Relaxed crystal structures

ZrTa2B6 (P63/mmc), relaxed in r2SCAN:
{"group": "P6_3/mmc", "cell": {"a": 5.397, "c": 6.743}, "sites": [["Zr", "2c", "1/3", "2/3", 0.25], ["Ta", "2b", 0, 0, 0.25], ["Ta", "2d", "1/3", "2/3", 0.75], ["B", "12i", 0.3316, 0, 0]]}

ZrTiTaB6 (P63/mmc), relaxed in r2SCAN:
{"group": "P6_3/mmc", "cell": {"a": 5.359, "c": 6.73}, "sites": [["Zr", "2c", "1/3", "2/3", 0.25], ["Ti", "2b", 0, 0, 0.25], ["Ta", "2d", "1/3", "2/3", 0.75], ["B", "12i", 0.3295, 0, 0]]}

ZrTaWB6 (P63/mmc), relaxed in r2SCAN:
{"group": "P6_3/mmc", "cell": {"a": 5.351, "c": 6.76}, "sites": [["Zr", "2c", "1/3", "2/3", 0.25], ["W", "2b", 0, 0, 0.25], ["Ta", "2d", "1/3", "2/3", 0.75], ["B", "12i", 0.3304, 0, 0]]}
